SnSb3Te6 (Cm)

The starting structure is a guess, made by putting other elements into another crystal's structure, and relaxing or resizing it with learned potentials.

Structure relaxed by r2SCAN+D3(BJ) in our DFT code. Relaxed separately: rVV10 (our DFT code).

Computing times, on virtual CPUs of a shared AMD EPYC server
Method | k-points | One run
r2SCAN+D3(BJ) (our DFT code) | 7×4×7 | 2.7 min on 2 CPUs
r2SCAN+D3(BJ) (GPAW) | 7×4×7 | not given
rVV10 (our DFT code) | 7×4×7 | 1.9 min on 2 CPUs
r2SCAN+SOC (our DFT code) | 7×4×7 | 3.8 min on 6 CPUs
HISS (our DFT code) | 7×4×7 | 2.7 min on 16 CPUs
HSE06+D3(BJ) (our DFT code) | 7×4×7 | 99 s on 16 CPUs
One run is the wall time to compute the 10-atom cell from scratch, at fixed geometry with those k-points, plus any analysis of its bands, orbitals and charges, which differs between methods.

The density of states is a broadened average over interpolated bands, and can be 20% or more from the value at the Fermi level itself.

The crystal is monoclinic (Cm). Its primitive cell in JSON:
{"lattice_angstrom": [[0.0, 4.2441, 0.0], [-0.8758, 0.0, 7.3335], [10.3817, -2.1221, -0.0312]], "species": ["Sn", "Sb", "Sb", "Sb", "Te", "Te", "Te", "Te", "Te", "Te"], "fractional": [[0.9971, 0.9996, 0.9943], [0.1882, 0.4001, 0.3765], [0.4943, 0.5014, 0.9887], [0.6896, 0.8991, 0.3792], [0.0935, 0.6979, 0.1871], [0.2725, 0.0936, 0.545], [0.4146, 0.8046, 0.8293], [0.5935, 0.1995, 0.1871], [0.7723, 0.5956, 0.5446], [0.9135, 0.3049, 0.827]]}

Formation energy (eV/atom): r2SCAN+D3(BJ) gives −0.151, rVV10 gives −0.138
Volume per atom (Å³): r2SCAN+D3(BJ) gives 32.30, rVV10 gives 33.90
Density of states at E_F (states/eV per atom): r2SCAN+D3(BJ) gives 0.33, rVV10 gives 0.43
Highest phonon at Γ (cm⁻¹): rVV10 gives 153

It has no band gap in r2SCAN+D3(BJ), and the states at the Fermi level are mainly Te p. It has none in HISS or HSE06+D3(BJ) either.

At 0 K, rVV10 finds no imaginary vibration at the zone centre.